Relaxed surfaces of Li3I2Br (Cmc21)

Miller indices refer to the conventional cell with roughly a = 13.1 Å, b = 7.5 Å, c = 7.1 Å. A slab's termination, or an adsorbate's site, needn't be the most stable one. Unless it was free, the lattice is the bulk crystal's, which may come from another functional.

A (100) slab (4 Br, 8 I and 12 Li atoms), relaxed in r2SCAN+rVV10:
24
Lattice="7.0671 0 0 0 7.5544 0 0 0 25.1925" pbc="T T F"
I 4.422 2.356 6.974
I 0.888 5.198 6.974
Li 6.996 2.773 7.597
Li 3.462 4.782 7.597
Li 3.484 1.092 9.186
Li 7.017 6.463 9.186
Br 0.934 1.254 9.311
Br 4.467 6.3 9.311
Li 0.178 2.434 11.413
I 4.482 2.468 11.398
I 0.948 5.086 11.398
Li 3.712 5.121 11.413
I 0.948 1.309 13.794
Li 3.712 1.343 13.779
Li 0.178 6.211 13.779
I 4.482 6.245 13.794
Br 4.467 2.523 15.881
Br 0.934 5.032 15.881
Li 7.017 2.685 16.006
Li 3.484 4.869 16.006
Li 3.462 1.005 17.595
Li 6.996 6.55 17.595
I 0.888 1.421 18.219
I 4.422 6.134 18.219

A (110) slab (4 Br, 8 I and 12 Li atoms), relaxed in r2SCAN+rVV10 with the first 8 atoms held:
24
Lattice="7.0671 0 0 0 7.6048 0 0 0 25.3422" pbc="T T F"
Li 0.122 3.278 11.395
I 4.434 3.207 11.455
I 0.901 0.646 11.586
Li 3.655 0.575 11.646
I 0.901 4.508 13.727
Li 3.655 4.595 13.697
Br 4.428 6.996 13.735
Li 6.955 7.063 13.852
I 0.824 0.606 6.991
Br 4.394 3.254 7.167
Li 3.406 1.063 7.492
Li 6.76 2.946 7.659
Li 3.436 4.381 9.142
Br 0.892 4.428 9.284
Li 0.157 6.869 9.269
I 4.44 6.942 9.321
Li 3.46 0.507 15.817
I 4.455 3.095 15.84
Br 0.905 0.565 15.876
Li 0.169 3.002 15.966
Li 6.991 6.675 17.628
Li 3.442 4.618 17.836
I 4.395 7.083 18.163
I 0.843 4.241 18.292

A (310) slab (6 Br, 12 I and 18 Li atoms), relaxed in r2SCAN+rVV10:
36
Lattice="7.0671 0 0 0 13.1138 0 0 0 23.4534" pbc="T T F"
I 4.365 1.165 7.002
I 4.387 9.858 7.104
Br 4.406 5.587 7.294
Li 6.932 1.184 7.551
Li 6.715 5.711 7.924
Li 6.911 9.777 7.856
Li 3.749 3.451 8.335
Li 3.517 7.62 8.379
Li 3.775 12.096 8.536
I 0.959 3.431 8.558
Br 0.949 7.702 8.64
I 0.956 12.103 8.678
I 4.508 3.246 11.026
I 4.526 7.727 10.994
Br 4.489 12.113 11.023
Li 0.221 7.734 11.074
Li 0.192 3.186 11.22
Li 7.005 12.246 11.258
Li 3.471 0.984 12.195
Li 3.726 10.045 12.233
Br 0.956 1.117 12.43
Li 3.755 5.496 12.379
I 0.974 9.984 12.427
I 0.992 5.503 12.459
I 4.489 1.127 14.775
Br 4.482 5.528 14.813
Li 0.242 1.134 14.917
I 4.493 9.799 14.895
Li 7.05 5.61 15.075
Li 0.215 9.779 15.118
Li 3.182 7.519 15.53
Li 3.377 3.453 15.598
Li 3.399 12.046 15.903
Br 0.873 7.643 16.159
I 0.854 3.372 16.35
I 0.832 12.065 16.452

A (010) slab (6 Br, 12 I and 18 Li atoms), relaxed in r2SCAN+rVV10:
36
Lattice="7.0671 0 0 0 13.2008 0 0 0 23.4309" pbc="T T F"
I 0.852 4.438 7.143
I 0.852 8.763 7.143
Br 0.856 0 7.232
Li 3.21 0 7.625
Li 3.391 4.539 7.841
Li 3.391 8.662 7.841
Li 0.216 2.097 8.369
Li 0.216 11.104 8.369
I 4.493 2.177 8.559
Li 0.006 6.6 8.578
I 4.493 11.024 8.559
Br 4.472 6.6 8.698
Br 0.966 6.6 10.976
Li 3.496 6.6 11.047
I 0.969 2.175 11.065
I 0.969 11.025 11.065
Li 3.72 2.056 11.225
Li 3.72 11.145 11.225
Li 0.186 4.545 12.206
Li 0.186 8.656 12.206
Li 7.03 0 12.384
I 4.502 4.425 12.366
I 4.502 8.776 12.366
Br 4.499 0 12.455
Br 0.938 0 14.733
Li 3.539 0 14.853
I 0.96 4.424 14.872
I 0.96 8.777 14.872
Li 3.75 4.503 15.062
Li 3.75 8.698 15.062
Li 6.925 2.062 15.59
Li 6.925 11.139 15.59
Li 6.744 6.6 15.806
Br 4.39 6.6 16.199
I 4.386 2.163 16.287
I 4.386 11.038 16.287

A (001) slab (8 Br, 16 I and 24 Li atoms), relaxed in r2SCAN+rVV10 with the first 18 atoms held:
48
Lattice="7.6048 0 0 0.1004 13.1134 0 0 0 28.4141" pbc="T T F"
I 4.508 1.071 11.687
I 0.646 3.213 11.687
Br 4.461 5.494 11.681
I 0.756 7.628 11.687
I 4.498 9.77 11.687
Br 0.709 12.05 11.681
Li 4.394 5.61 14.207
Li 0.642 12.167 14.207
Li 4.595 1.102 14.441
Li 0.575 3.153 14.441
Li 0.843 7.658 14.441
Li 4.427 9.71 14.441
Br 6.996 1.063 15.214
I 3.207 3.344 15.22
I 6.95 5.486 15.22
Br 3.244 7.62 15.214
I 7.06 9.901 15.22
I 3.197 12.042 15.22
Li 4.406 5.622 7.943
I 7.07 9.968 8.14
I 3.202 3.284 8.162
I 7.044 5.485 8.16
I 3.055 12.045 8.16
Br 7.006 1.042 8.289
Br 3.214 7.689 8.336
Li 4.613 0.951 8.55
Li 4.474 9.864 8.608
Li 0.557 3.084 8.727
Li 0.756 7.775 8.742
Li 7.073 0.864 10.718
Li 3.333 7.504 10.849
Li 7.134 10.044 10.846
Li 3.047 12.028 10.855
Li 3.299 3.401 10.976
Li 6.848 5.455 10.999
Li 7.057 1.118 17.773
Li 3.311 7.482 17.89
Li 7.143 9.789 17.972
Li 2.997 12.035 18.039
Li 3.24 3.537 18.114
Li 6.939 5.469 18.149
Br 4.537 5.522 18.644
Br 0.529 12.035 18.688
I 4.461 1.062 18.835
I 0.674 3.215 18.844
I 0.802 7.649 18.842
I 4.523 9.897 18.921
Li 5.906 12.056 19.77
